Relaxed point defects in InGa2AlO6 (C2/c)

Each is one defect in a periodic cell, named by the atoms that it adds and removes. Nearby atoms may have rearranged, and its site needn't be the most stable one. Unless it was free, the lattice is the bulk crystal's, which may come from another functional.

One interstitial N atom (Al8Ga16In8NO48, charge -3), loosely relaxed in r2SCAN:
81
Lattice="-8.6807 0 -5.201 0.7476 -8.9911 -5.1961 -0.7476 -8.9911 5.1961" pbc="T T T"
In -8.109 -8.117 -9.084
O -7.368 -11.273 -7.374
O -7 -5.35 -7.188
O -7.391 -8.043 -7.025
Ga -5.556 -8.069 -6.69
Al -8.469 -15.444 -6.465
Al -3.829 -10.814 -6.533
Al -8.418 -6.487 -6.509
Ga -6.732 -12.571 -6.266
Ga -6.856 -3.728 -6.27
Ga -2.03 -8.027 -6.223
O -4.906 -12.426 -6.047
O -5.291 -9.722 -5.922
O -4.867 -6.798 -5.597
O -7.709 -15.589 -4.791
O -3.236 -10.668 -4.769
O -7.67 -6.701 -4.773
O -7.492 -12.69 -4.543
O -2.725 -7.997 -4.494
O -7.468 -3.713 -4.485
O -7.66 -0.838 -4.457
O -7.743 -9.917 -4.406
O -3.016 -5.36 -4.441
Ga -5.862 -9.867 -4.152
In -3.936 -12.496 -4.017
Al -4.134 -6.916 -3.883
In -4.337 -3.653 -3.902
Al -8.851 -2.489 -3.849
Ga -6.984 -14.301 -3.725
Ga -7.217 -5.366 -3.619
O -5.121 -14.339 -3.482
Ga -2.483 -9.581 -3.547
O -0.645 -9.842 -3.268
O -5.462 -8.229 -3.336
O -5.617 -17.055 -3.224
O -0.627 -12.734 -3.17
O -5.353 -5.43 -3.234
O -5.331 -1.98 -3.061
O -5.285 -11.179 -3.023
O -0.553 -6.618 -2.973
O -3.163 -2.898 -2.28
O -3.352 -15.769 -2.217
O -8.113 -11.383 -2.185
O -3.447 -6.96 -2.197
O -3.293 -12.566 -1.952
O -3.262 -9.717 -1.86
O -8.056 -8.064 -1.895
O -7.863 -5.236 -1.867
O -3.357 -0.534 -1.844
Ga -6.207 -8.18 -1.627
Ga -1.471 -12.691 -1.528
In -4.499 -14.271 -1.361
Al -4.542 -11.012 -1.327
In -9.205 -9.842 -1.278
Ga -1.745 -3.645 -1.279
In 0.114 -9.825 -1.24
In -4.425 -5.432 -1.15
O -5.757 -12.62 -0.782
O -5.992 -9.848 -0.805
Ga -3.006 -8.138 -0.752
O -0.936 -17.021 -0.725
O -0.828 -5.222 -0.657
O -1.161 -14.28 -0.588
O -1.086 -8.142 -0.643
O -5.684 -6.947 -0.399
O -0.937 -11.403 -0.348
O -0.887 -2.317 -0.313
N -3.148 -4.235 -0.019
O -3.789 -11.347 0.286
O -3.243 -6.703 0.484
O -4.116 -8.858 0.763
Ga -1.948 -5.36 0.929
Ga -6.514 -9.658 0.984
Ga -1.926 -14.259 1.157
In -0.298 -8.142 1.331
Al -4.809 -7.223 1.312
Al -0.222 -11.528 1.355
Ga -3.335 -10.261 1.745
O -1.453 -9.956 1.949
O -1.484 -12.721 2.055
O -1.205 -6.499 2.236

One interstitial N atom (Al8Ga16In8NO48, charge -1), loosely relaxed in r2SCAN:
81
Lattice="-8.6807 0 -5.201 0.7476 -8.9911 -5.1961 -0.7476 -8.9911 5.1961" pbc="T T T"
In -8.076 -8.14 -9.096
O -7.439 -11.31 -7.385
O -7.206 -5.29 -7.155
O -7.374 -8.095 -7.046
Ga -5.513 -8.208 -6.761
Al -3.598 -10.96 -6.441
Ga -6.814 -12.637 -6.306
Ga -6.83 -3.644 -6.315
Ga -2.068 -8.114 -6.211
O -4.956 -12.559 -6.01
O -5.059 -9.808 -5.884
O -4.955 -6.913 -5.606
O -7.765 -15.581 -4.819
O -7.789 -6.691 -4.798
O -3.013 -11.183 -4.743
O -7.535 -12.682 -4.558
O -7.735 -9.918 -4.507
O -2.876 -8.221 -4.518
O -3.025 -5.458 -4.487
N -7.415 -3.634 -4.477
O -7.793 -0.899 -4.53
Ga -5.894 -9.855 -4.185
Ga -5.939 -1.002 -4.152
In -4.215 -12.699 -3.947
Al -4.211 -7.026 -3.893
In -4.245 -3.658 -3.933
O -6.295 -2.95 -3.823
Ga -7.212 -14.297 -3.678
Ga -7.198 -5.38 -3.685
Ga -2.5 -9.825 -3.646
O -5.371 -14.456 -3.375
O -5.674 -17.227 -3.333
O -0.789 -12.729 -3.251
O -0.663 -9.91 -3.343
O -5.518 -8.274 -3.264
O -5.351 -5.521 -3.336
O -5.304 -11.152 -3.056
O -0.59 -6.649 -2.998
O -4.574 -1.633 -3.02
O -3.519 -15.953 -2.226
O -8.19 -11.328 -2.238
O -3.43 -6.923 -2.191
O -3.376 -12.65 -1.96
O -3.238 -9.823 -1.935
O -8.13 -8.113 -1.886
O -7.934 -5.287 -1.941
O -3.358 -3.641 -1.885
O -2.815 -0.839 -1.656
Ga -1.52 -3.738 -1.562
Ga -1.566 -12.684 -1.544
Ga -6.297 -8.267 -1.545
Al 0.167 -15.494 -1.301
In -4.576 -14.381 -1.325
Al -4.554 -11.081 -1.342
In 0.075 -9.832 -1.3
Al 0.162 -6.536 -1.296
In -4.58 -5.395 -1.33
Ga -2.929 -8.225 -1.011
O -5.712 -12.631 -0.874
O -0.992 -16.98 -0.688
O -1.194 -14.29 -0.673
O -5.879 -9.866 -0.679
O -1.077 -8.088 -0.714
O -1.117 -5.304 -0.636
O -0.964 -11.404 -0.417
O -5.693 -6.937 -0.442
O -0.958 -2.483 -0.386
O -3.7 -11.292 0.283
O -3.697 -8.325 0.697
O -3.758 -5.475 0.688
Ga -1.938 -14.355 1.047
Ga -1.931 -5.336 1.057
Al -0.241 -11.481 1.276
In -0.278 -8.191 1.309
Al -5.019 -7.085 1.27
Al -0.257 -2.474 1.307
Ga -3.443 -9.978 1.597
O -1.469 -9.957 1.806
O -1.516 -12.76 1.925
O -1.358 -6.627 2.206
In -0.785 -9.862 3.867

One interstitial N atom (Al8Ga16In8NO48, charge +1), loosely relaxed in r2SCAN:
81
Lattice="-8.6807 0 -5.201 0.7476 -8.9911 -5.1961 -0.7476 -8.9911 5.1961" pbc="T T T"
O -7.396 -11.362 -7.407
O -7.299 -8.053 -7.154
O -7.166 -5.209 -7.044
Ga -5.468 -8.182 -6.736
Al -3.795 -11.008 -6.499
In -8.466 -9.835 -6.489
Al -8.481 -6.461 -6.512
Ga -6.807 -12.649 -6.276
Ga -2.124 -8.166 -6.26
Ga -6.813 -3.582 -6.197
O -4.979 -12.605 -5.922
O -5.134 -9.8 -5.856
O -4.886 -6.893 -5.592
N -7.626 -15.466 -4.888
O -6.756 -16.334 -4.753
O -3.061 -11.144 -4.803
O -7.758 -6.622 -4.82
O -7.561 -12.613 -4.549
O -7.713 -9.884 -4.476
O -2.789 -8.213 -4.504
O -2.99 -5.412 -4.469
O -7.56 -3.703 -4.496
O -7.739 -0.88 -4.439
Ga -5.872 -9.836 -4.137
In -4.184 -12.654 -3.895
In 0.32 -8.259 -3.867
Al -4.158 -6.996 -3.894
In -4.178 -3.649 -3.896
Ga -7.179 -5.34 -3.665
Ga -2.537 -9.86 -3.643
Ga -7.203 -14.107 -3.531
O -5.364 -14.42 -3.313
O -0.791 -12.708 -3.276
O -0.696 -9.98 -3.283
O -5.47 -8.231 -3.263
O -5.344 -5.434 -3.323
O -5.264 -17.323 -3.146
O -0.412 -6.518 -3.091
O -5.312 -11.134 -2.99
O -5.318 -2.16 -2.981
O -3.353 -15.807 -2.184
O -8.128 -11.336 -2.207
O -3.381 -6.853 -2.212
O -8.103 -8.045 -1.95
O -3.373 -12.563 -1.872
O -3.261 -9.77 -1.925
O -7.952 -5.287 -1.934
O -3.365 -3.572 -1.876
O -3.172 -0.81 -1.905
Ga -1.533 -12.612 -1.556
Ga -6.263 -8.208 -1.571
Ga -1.522 -3.624 -1.551
Al 0.062 -15.47 -1.439
In -4.553 -14.33 -1.291
Al -4.563 -11.003 -1.288
In -9.231 -9.808 -1.31
In -4.521 -5.342 -1.311
Ga -2.84 -8.166 -1.07
O -0.977 -8.044 -0.816
O -0.995 -17.007 -0.713
O -1.12 -14.227 -0.675
O -5.718 -12.562 -0.718
O -5.929 -9.802 -0.659
O -1.155 -5.257 -0.707
O -0.975 -11.318 -0.405
O -5.586 -6.932 -0.421
O -0.929 -2.345 -0.399
O -3.812 -11.11 0.405
O -3.516 -8.202 0.674
O -3.763 -5.421 0.714
Ga -1.917 -14.243 1.022
Ga -1.925 -5.289 1
Ga -6.62 -9.825 1.092
In -0.24 -8.138 1.244
Al -0.226 -11.422 1.294
Al -4.843 -7.012 1.323
Al -0.22 -2.505 1.305
Ga -3.221 -9.828 1.546
O -1.532 -12.661 1.92
O -1.377 -9.891 1.876
O -1.378 -6.614 2.112

One interstitial N atom (Al8Ga16In8NO48, charge +3), loosely relaxed in r2SCAN:
81
Lattice="-8.6807 0 -5.201 0.7476 -8.9911 -5.1961 -0.7476 -8.9911 5.1961" pbc="T T T"
O -7.384 -11.407 -7.39
O -7.297 -8.075 -7.081
O -7.154 -5.212 -6.971
Ga -5.464 -8.145 -6.728
Al -3.757 -10.973 -6.493
In -8.483 -9.872 -6.494
Al -8.485 -6.492 -6.498
Ga -6.797 -12.673 -6.241
Ga -6.808 -3.545 -6.163
Ga -2.091 -8.17 -6.135
O -4.951 -12.6 -5.93
O -5.09 -9.776 -5.897
O -4.876 -6.875 -5.568
N -6.255 -15.02 -5.417
O -7.297 -15.606 -4.846
O -3.043 -11.143 -4.789
O -7.785 -6.633 -4.799
O -7.565 -12.711 -4.514
O -7.695 -9.942 -4.481
O -7.548 -3.709 -4.471
O -7.672 -0.868 -4.485
O -2.796 -8.219 -4.425
O -2.967 -5.42 -4.383
Ga -5.838 -9.905 -4.212
In -4.163 -12.656 -3.881
Al -4.172 -7.015 -3.868
In -4.167 -3.616 -3.885
In 0.515 -8.249 -3.849
Ga -7.15 -5.353 -3.692
Ga -2.476 -9.878 -3.618
Ga -7.157 -14.096 -3.409
O -5.409 -17.135 -3.258
O -0.786 -12.768 -3.276
O -0.625 -9.979 -3.312
O -5.525 -8.265 -3.343
O -5.337 -5.42 -3.295
O -5.317 -14.425 -3.236
O -0.306 -6.527 -3.102
O -5.3 -11.141 -2.986
O -5.254 -2.079 -2.988
O -8.113 -11.311 -2.189
O -3.548 -6.939 -2.122
O -3.299 -15.797 -2.04
O -3.348 -12.59 -1.863
O -3.213 -9.811 -1.91
O -8.164 -8.067 -1.922
O -7.992 -5.353 -1.94
O -3.325 -3.516 -1.875
O -3.168 -0.743 -1.888
Ga -6.368 -8.445 -1.751
Ga -1.484 -3.643 -1.556
Al -0.032 -15.536 -1.496
Ga -1.506 -12.66 -1.545
Al -4.507 -11.027 -1.286
In -4.413 -5.261 -1.333
In -4.525 -14.301 -1.203
Ga -2.844 -8.216 -1.038
O -0.996 -8.071 -0.809
O -0.956 -16.981 -0.655
O -1.07 -14.28 -0.66
O -5.706 -12.534 -0.7
O -5.838 -9.773 -0.65
O -1.206 -5.304 -0.74
O -6.061 -6.847 -0.591
O -0.945 -11.374 -0.397
O -0.927 -2.385 -0.372
O -3.766 -11.115 0.409
O -3.663 -8.201 0.663
O -3.811 -5.514 0.704
Ga -1.874 -14.273 1.041
Ga -1.924 -5.33 0.977
Ga -6.582 -9.775 1.084
In -0.22 -8.185 1.222
Al -0.209 -11.454 1.302
Al -0.214 -2.538 1.328
Al -4.735 -6.994 1.545
Ga -3.235 -9.821 1.559
O -1.487 -12.689 1.936
O -1.389 -9.896 1.868
O -1.435 -6.69 2.071
In -0.637 -9.838 3.898

One interstitial N atom (Al8Ga16In8NO48, charge -2, atomic moments summing to 0.8 μB), loosely relaxed in r2SCAN:
81
Lattice="-8.6807 0 -5.201 0.7476 -8.9911 -5.1961 -0.7476 -8.9911 5.1961" pbc="T T T"
O -7.374 -11.274 -7.364
O -7.017 -5.354 -7.169
O -7.379 -8.065 -7.03
Ga -5.541 -8.101 -6.7
Al -8.467 -15.468 -6.459
Al -3.804 -10.837 -6.537
Al -8.425 -6.51 -6.492
Ga -6.769 -12.585 -6.265
Ga -6.846 -3.727 -6.261
Ga -2.047 -8.037 -6.235
O -4.929 -12.462 -6.034
O -5.231 -9.732 -5.888
O -4.873 -6.817 -5.606
O -7.717 -15.611 -4.78
O -3.126 -10.806 -4.807
O -7.671 -6.709 -4.765
O -7.494 -12.694 -4.53
O -2.759 -8.049 -4.507
O -3.008 -5.367 -4.462
O -7.475 -3.707 -4.483
O -7.705 -0.871 -4.454
O -7.748 -9.917 -4.421
Ga -5.892 -9.829 -4.147
In -4.021 -12.52 -3.984
In 0.543 -8.123 -3.877
Al -4.139 -6.927 -3.896
In -4.308 -3.643 -3.919
Al -8.855 -2.48 -3.85
Ga -7.028 -14.313 -3.708
Ga -2.493 -9.639 -3.574
Ga -7.222 -5.361 -3.627
O -5.155 -14.349 -3.47
O -0.652 -9.865 -3.275
O -5.475 -8.207 -3.312
O -5.358 -5.411 -3.278
O -5.583 -17.097 -3.236
O -0.633 -12.74 -3.159
O -5.27 -11.119 -3.018
O -0.563 -6.625 -2.961
O -5.327 -2.004 -3.049
O -3.355 -15.764 -2.221
O -8.104 -11.38 -2.178
O -3.442 -6.885 -2.21
O -3.176 -2.962 -2.24
O -3.302 -12.556 -1.946
O -3.242 -9.682 -1.871
O -8.061 -8.085 -1.871
O -7.864 -5.255 -1.869
O -3.351 -0.551 -1.878
Ga -6.213 -8.181 -1.599
Ga -1.488 -12.697 -1.513
In -4.511 -14.278 -1.352
Ga -1.682 -3.683 -1.361
Al -4.52 -10.971 -1.32
In -9.24 -9.861 -1.28
In 0.085 -9.827 -1.246
In -4.534 -5.387 -1.227
O -5.742 -12.605 -0.784
Ga -2.962 -8.049 -0.806
O -0.956 -17.039 -0.72
O -5.942 -9.816 -0.734
O -1.155 -14.29 -0.593
O -1.062 -8.089 -0.641
O -0.834 -5.226 -0.639
O -5.68 -6.935 -0.393
O -0.94 -11.409 -0.342
O -0.91 -2.359 -0.32
N -3.196 -4.28 -0.013
O -3.786 -11.29 0.305
O -3.284 -6.485 0.455
O -3.894 -8.694 0.747
Ga -6.595 -9.704 1.014
Ga -1.865 -5.315 0.983
Ga -1.924 -14.284 1.142
In -0.28 -8.154 1.344
Al -4.819 -7.175 1.302
Al -0.213 -11.528 1.359
Ga -3.308 -10.194 1.718
O -1.433 -9.972 1.944
O -1.475 -12.743 2.048
O -1.217 -6.534 2.245

One interstitial N atom (Al8Ga16In8NO48, atomic moments summing to 0.7 μB), loosely relaxed in r2SCAN:
81
Lattice="-8.6807 0 -5.201 0.7476 -8.9911 -5.1961 -0.7476 -8.9911 5.1961" pbc="T T T"
O -7.401 -11.371 -7.4
O -7.311 -8.084 -7.088
O -7.167 -5.232 -7.095
Ga -5.468 -8.171 -6.743
Al -3.795 -10.997 -6.498
In -8.472 -9.845 -6.479
Al -8.48 -6.487 -6.524
Ga -6.803 -12.664 -6.279
Ga -2.099 -8.159 -6.267
Ga -6.812 -3.616 -6.223
O -4.969 -12.595 -5.93
O -5.131 -9.784 -5.844
O -4.9 -6.87 -5.596
N -7.665 -15.374 -4.931
O -3.057 -11.13 -4.801
O -7.756 -6.638 -4.832
O -7.104 -16.549 -4.56
O -7.532 -12.585 -4.545
O -7.714 -9.876 -4.461
O -2.821 -8.21 -4.532
O -2.977 -5.401 -4.474
O -7.569 -3.746 -4.532
O -7.728 -1.042 -4.448
Ga -5.876 -9.806 -4.122
In -4.184 -12.64 -3.899
In 0.425 -8.255 -3.875
Al -4.161 -6.986 -3.896
In -4.176 -3.639 -3.893
Ga -2.515 -9.834 -3.654
Ga -7.162 -5.356 -3.692
Ga -7.171 -14.142 -3.591
O -5.339 -14.401 -3.3
O -0.793 -12.694 -3.276
O -0.679 -9.959 -3.293
O -5.33 -5.425 -3.331
O -5.483 -8.201 -3.242
O -5.247 -17.321 -3.145
O -0.471 -6.577 -3.062
O -5.311 -11.118 -2.991
O -5.305 -2.138 -2.983
O -3.35 -15.805 -2.189
O -8.129 -11.342 -2.203
O -3.362 -6.843 -2.228
O -8.102 -8.038 -1.951
O -7.954 -5.253 -2.006
O -3.379 -12.538 -1.871
O -3.255 -9.759 -1.937
O -3.353 -3.571 -1.882
O -3.166 -0.807 -1.903
Ga -1.54 -12.603 -1.555
Ga -1.51 -3.638 -1.562
Ga -6.279 -8.148 -1.524
Al 0.1 -15.449 -1.422
In -4.532 -14.324 -1.292
Al -4.57 -10.981 -1.292
In -9.221 -9.808 -1.291
In -4.508 -5.34 -1.308
Ga -2.844 -8.155 -1.075
O -0.99 -8.063 -0.795
O -0.991 -17.012 -0.718
O -1.154 -14.223 -0.698
O -5.718 -12.554 -0.717
O -5.917 -9.77 -0.659
O -1.151 -5.269 -0.705
O -0.979 -11.319 -0.394
O -5.574 -6.892 -0.405
O -0.944 -2.359 -0.408
O -3.813 -11.097 0.4
O -3.51 -8.192 0.676
O -3.739 -5.396 0.721
Ga -1.888 -14.282 1.027
Ga -1.903 -5.285 1.01
Ga -6.636 -9.805 1.082
In -0.246 -8.141 1.249
Al -0.211 -11.43 1.299
Al -4.857 -7 1.31
Al -0.193 -2.522 1.292
Ga -3.221 -9.82 1.548
O -1.511 -12.685 1.915
O -1.379 -9.901 1.889
O -1.367 -6.61 2.127

One interstitial N atom (Al8Ga16In8NO48, charge +2, atomic moments summing to 0.8 μB), loosely relaxed in r2SCAN:
81
Lattice="-8.6807 0 -5.201 0.7476 -8.9911 -5.1961 -0.7476 -8.9911 5.1961" pbc="T T T"
In -8.12 -8.225 -9.066
O -7.385 -11.398 -7.402
O -7.299 -8.07 -7.084
O -7.162 -5.222 -7.021
Ga -5.469 -8.152 -6.696
Al -3.767 -10.981 -6.481
In -8.472 -9.866 -6.502
Al -8.491 -6.493 -6.506
Ga -6.809 -12.717 -6.274
Ga -2.058 -8.169 -6.167
Ga -6.791 -3.568 -6.208
O -4.961 -12.596 -5.923
O -5.098 -9.782 -5.87
O -4.889 -6.867 -5.551
N -6.223 -15.014 -5.401
O -7.405 -15.588 -4.874
O -3.051 -11.135 -4.783
O -7.774 -6.629 -4.818
O -7.57 -12.715 -4.533
O -7.697 -9.929 -4.483
O -2.79 -8.21 -4.454
O -7.546 -3.689 -4.52
O -7.665 -0.881 -4.491
O -2.97 -5.428 -4.376
Ga -5.85 -9.902 -4.176
In -4.156 -12.654 -3.871
Al -4.167 -7.017 -3.865
In -4.173 -3.633 -3.875
Ga -7.179 -5.324 -3.71
Ga -2.461 -9.862 -3.631
Ga -7.155 -14.153 -3.474
O -0.828 -12.727 -3.303
O -0.614 -9.947 -3.321
O -5.504 -8.263 -3.32
O -5.362 -5.424 -3.271
O -5.446 -17.173 -3.226
O -5.314 -14.425 -3.207
O -0.354 -6.554 -3.091
O -5.303 -11.153 -2.972
O -5.263 -2.099 -2.975
O -8.106 -11.32 -2.214
O -3.338 -15.831 -2.083
O -3.544 -6.936 -2.118
O -8.116 -5.244 -2.083
O -3.347 -12.593 -1.85
O -3.209 -9.811 -1.919
O -8.103 -8.047 -1.911
O -3.335 -3.538 -1.867
O -3.171 -0.758 -1.89
Ga -6.289 -8.356 -1.68
Al 0.053 -15.499 -1.465
Ga -1.499 -12.654 -1.55
Ga -1.494 -3.645 -1.547
Al -4.505 -11.033 -1.279
In -4.441 -5.278 -1.315
In -4.51 -14.317 -1.204
Ga -2.841 -8.219 -1.033
O -1 -8.071 -0.794
O -0.932 -16.988 -0.671
O -1.098 -14.277 -0.663
O -5.699 -12.549 -0.693
O -1.197 -5.301 -0.72
O -5.835 -9.784 -0.646
O -0.953 -11.358 -0.402
O -5.925 -6.923 -0.382
O -0.93 -2.362 -0.391
O -3.771 -11.124 0.422
O -3.67 -8.216 0.659
O -3.804 -5.497 0.714
Ga -1.872 -14.275 1.047
Ga -1.922 -5.338 1.006
Ga -6.58 -9.798 1.087
In -0.198 -8.171 1.239
Al -0.206 -11.459 1.291
Al -0.211 -2.522 1.311
Al -4.818 -6.999 1.482
Ga -3.227 -9.822 1.562
O -1.496 -12.687 1.937
O -1.38 -9.89 1.868
O -1.442 -6.707 2.103
In -0.594 -9.833 3.887

One interstitial Ni atom (Al8Ga16In8NiO48, charge +2, atomic moments summing to 1.9 μB), loosely relaxed in r2SCAN:
81
Lattice="-8.6807 0 -5.201 0.7476 -8.9911 -5.1961 -0.7476 -8.9911 5.1961" pbc="T T T"
In -8.112 -8.186 -9.103
O -7.346 -11.365 -7.408
O -7.343 -8.091 -7.071
O -7.176 -5.306 -7.137
Ga -5.512 -8.126 -6.71
Al -8.475 -15.535 -6.508
Al -3.865 -10.912 -6.512
Al -8.475 -6.557 -6.507
Ga -6.793 -12.685 -6.29
Ga -2.087 -8.14 -6.27
Ga -6.748 -3.702 -6.261
O -4.937 -12.543 -5.946
O -5.147 -9.738 -5.847
O -4.927 -6.825 -5.589
O -7.76 -15.641 -4.814
O -7.754 -6.641 -4.792
O -3.162 -11.013 -4.732
O -7.519 -3.741 -4.552
O -7.455 -12.715 -4.534
O -7.694 -9.957 -4.477
O -2.84 -8.153 -4.544
O -2.973 -5.409 -4.475
O -7.704 -0.973 -4.502
Ga -5.87 -9.76 -4.121
Al -8.832 -11.51 -3.96
In -4.443 -12.618 -3.859
In -8.815 -8.212 -3.906
Al -4.165 -6.946 -3.891
In -4.093 -3.639 -3.879
Al -8.756 -2.5 -3.899
Ga -7.21 -14.356 -3.666
Ga -7.126 -5.349 -3.674
Ga -2.482 -9.697 -3.595
O -0.641 -9.954 -3.351
O -5.354 -14.462 -3.324
O -0.754 -12.736 -3.328
O -5.296 -5.381 -3.309
O -5.549 -17.242 -3.246
O -5.497 -8.157 -3.249
O -0.566 -6.662 -3.007
O -5.273 -2.156 -2.996
O -5.361 -11.046 -2.937
O -3.42 -15.845 -2.234
O -8.25 -11.464 -2.183
O -3.392 -6.846 -2.191
O -7.933 -5.297 -1.974
O -3.375 -12.535 -1.925
O -3.22 -9.737 -1.9
O -8.054 -8.097 -1.864
O -3.234 -0.765 -1.924
O -3.205 -3.544 -1.781
Ga -1.246 -3.76 -1.747
Ga -1.549 -12.678 -1.568
Ga -6.216 -8.139 -1.512
In -4.511 -14.323 -1.296
Al -4.529 -10.967 -1.273
In 0.168 -9.855 -1.315
In -4.508 -5.33 -1.294
Ga -2.841 -8.132 -1.026
O -1.152 -14.316 -0.752
O -0.999 -17.102 -0.715
O -5.678 -12.555 -0.722
O -0.996 -8.083 -0.711
O -1.105 -5.299 -0.676
O -5.849 -9.748 -0.637
O -0.902 -11.407 -0.449
O -5.632 -6.831 -0.368
O -0.978 -2.445 -0.407
Ni -2.592 -3.339 0.231
O -3.762 -11.098 0.409
O -3.588 -8.158 0.696
O -3.614 -5.11 0.68
Ga -1.874 -14.433 0.965
Ga -6.612 -9.862 1.057
Ga -1.801 -5.513 1.076
Al -5.015 -7.074 1.342
Ga -3.205 -9.794 1.551
O -1.458 -12.786 1.741
O -1.37 -9.951 1.868
O -1.329 -6.767 2.226
In -0.573 -9.843 3.878

One interstitial Ni atom (Al8Ga16In8NiO48, charge +4), loosely relaxed in r2SCAN:
81
Lattice="-8.6807 0 -5.201 0.7476 -8.9911 -5.1961 -0.7476 -8.9911 5.1961" pbc="T T T"
In -8.061 -8.16 -9.086
O -7.351 -11.357 -7.421
O -7.354 -5.126 -7.089
O -7.287 -8.066 -7.008
Ga -5.43 -8.209 -6.676
Al -8.492 -15.515 -6.485
Al -3.821 -11.004 -6.52
Al -8.425 -6.675 -6.539
Ga -6.825 -12.665 -6.262
Ga -2.098 -8.169 -6.259
O -5 -12.572 -5.88
O -5.061 -9.816 -5.801
O -4.973 -6.835 -5.579
O -7.771 -15.586 -4.784
O -2.916 -11.201 -4.754
O -8.077 -6.392 -4.756
O -7.508 -3.66 -4.592
O -7.523 -12.673 -4.518
O -7.697 -9.94 -4.484
O -2.887 -8.228 -4.547
O -2.957 -5.463 -4.464
O -7.705 -0.966 -4.538
Ga -5.86 -9.805 -4.104
In -8.788 -8.197 -3.883
Al -4.187 -6.986 -3.879
Al -8.76 -2.428 -3.91
In -4.375 -12.667 -3.848
In -3.928 -3.665 -3.82
Ga -7.111 -5.248 -3.659
Ga -7.225 -14.289 -3.646
Ga -2.427 -9.756 -3.619
O -0.759 -12.7 -3.477
O -0.585 -9.928 -3.369
O -5.391 -14.476 -3.284
O -5.569 -8.171 -3.262
O -5.301 -5.381 -3.324
O -5.587 -17.336 -3.242
O -0.542 -6.63 -2.971
O -5.253 -2.245 -3.007
O -5.316 -11.088 -2.943
O -3.468 -15.907 -2.247
O -3.451 -6.87 -2.177
O -8.303 -11.501 -2.118
O -7.991 -5.252 -1.997
O -3.349 -12.568 -1.929
O -3.181 -9.76 -1.928
O -3.223 -0.784 -1.924
O -8.065 -8.077 -1.834
Ga -0.352 -3.805 -1.719
O -3.366 -3.497 -1.663
Ga -1.539 -12.68 -1.621
Ga -6.219 -8.177 -1.496
In -4.471 -14.372 -1.288
Al -4.453 -10.984 -1.272
In 0.168 -9.835 -1.336
In -4.586 -5.359 -1.281
Ga -7.288 -12.576 -0.99
Ga -2.853 -8.147 -1.033
O -1.155 -14.292 -0.756
O -1.021 -17.07 -0.659
O -5.54 -12.572 -0.683
O -5.855 -9.813 -0.655
O -0.991 -8.04 -0.714
O -1.37 -4.982 -0.681
O -0.924 -11.378 -0.517
O -1 -2.446 -0.466
O -5.669 -6.865 -0.328
Ni -2.454 -3.529 -0.05
O -3.71 -11.098 0.411
O -3.494 -4.963 0.601
O -3.611 -8.191 0.682
Ga -1.86 -14.402 0.983
Ga -6.601 -9.956 1.046
Ga -1.594 -5.553 1.094
Al -0.215 -11.464 1.163
Al -5.077 -7.197 1.358
Ga -3.19 -9.797 1.565
O -1.501 -12.728 1.719
O -1.339 -9.949 1.849
O -1.403 -6.833 2.283
In -0.643 -9.768 3.87

One interstitial Ni atom (Al8Ga16In8NiO48), loosely relaxed in r2SCAN:
81
Lattice="-8.6807 0 -5.201 0.7476 -8.9911 -5.1961 -0.7476 -8.9911 5.1961" pbc="T T T"
In -8.106 -8.119 -9.109
O -7.294 -11.305 -7.377
O -7.158 -5.275 -7.151
O -7.328 -8.044 -7.075
Ga -5.493 -8.135 -6.736
Al -3.833 -10.959 -6.556
In -8.492 -9.816 -6.496
Al -8.481 -6.498 -6.513
Ga -2.085 -8.165 -6.263
Ga -6.784 -3.665 -6.286
Ga -6.784 -12.644 -6.248
O -4.942 -12.54 -5.906
O -5.152 -9.757 -5.9
O -4.931 -6.848 -5.583
O -3.109 -10.877 -4.883
O -7.743 -15.601 -4.821
O -7.737 -6.614 -4.808
O -7.544 -12.696 -4.539
O -7.686 -9.908 -4.472
O -2.817 -8.132 -4.531
O -2.987 -5.41 -4.455
O -7.457 -3.704 -4.535
O -7.665 -0.913 -4.485
Ni -1.78 -11.924 -4.225
Ga -5.839 -9.843 -4.154
In -4.104 -12.673 -3.86
In -8.854 -8.141 -3.907
Al -4.166 -6.96 -3.892
In -4.157 -3.655 -3.908
Al -8.663 -2.46 -3.89
Ga -7.163 -14.309 -3.678
Ga -7.17 -5.33 -3.659
Ga -2.477 -9.681 -3.578
O -5.503 -17.191 -3.266
O -5.331 -14.407 -3.331
O -0.594 -9.847 -3.315
O -5.468 -8.223 -3.28
O -5.333 -5.418 -3.315
O -0.515 -12.795 -3.192
O -5.243 -11.126 -3.007
O -0.562 -6.609 -3.004
O -5.301 -2.13 -3.028
O -3.428 -15.866 -2.196
O -8.125 -11.355 -2.211
O -3.413 -6.856 -2.193
O -3.212 -0.772 -1.963
O -3.221 -9.735 -1.886
O -8.064 -8.066 -1.889
O -7.892 -5.267 -1.931
O -3.355 -3.557 -1.875
O -3.378 -12.593 -1.741
Ga -6.222 -8.172 -1.565
Ga -1.527 -12.642 -1.538
Ga -1.507 -3.685 -1.549
Al 0.188 -15.474 -1.312
In -4.543 -14.343 -1.292
Al -4.527 -11.008 -1.291
In -9.235 -9.82 -1.314
In -4.558 -5.338 -1.289
Ga -2.846 -8.12 -1.015
O -0.99 -17.066 -0.735
O -1.14 -14.262 -0.674
O -5.714 -12.562 -0.731
O -5.863 -9.785 -0.691
O -0.997 -8.057 -0.716
O -1.113 -5.291 -0.688
O -0.922 -11.349 -0.408
O -5.683 -6.887 -0.409
O -0.887 -2.391 -0.37
O -3.794 -11.115 0.409
O -3.603 -8.239 0.679
O -3.74 -5.592 0.681
Ga -1.891 -14.313 1.046
Ga -6.567 -9.8 1.034
Ga -1.913 -5.375 1.015
Al -0.186 -11.477 1.292
Al -4.916 -7.009 1.293
Ga -3.194 -9.834 1.534
O -1.519 -12.697 1.924
O -1.357 -9.912 1.868
O -1.308 -6.626 2.192
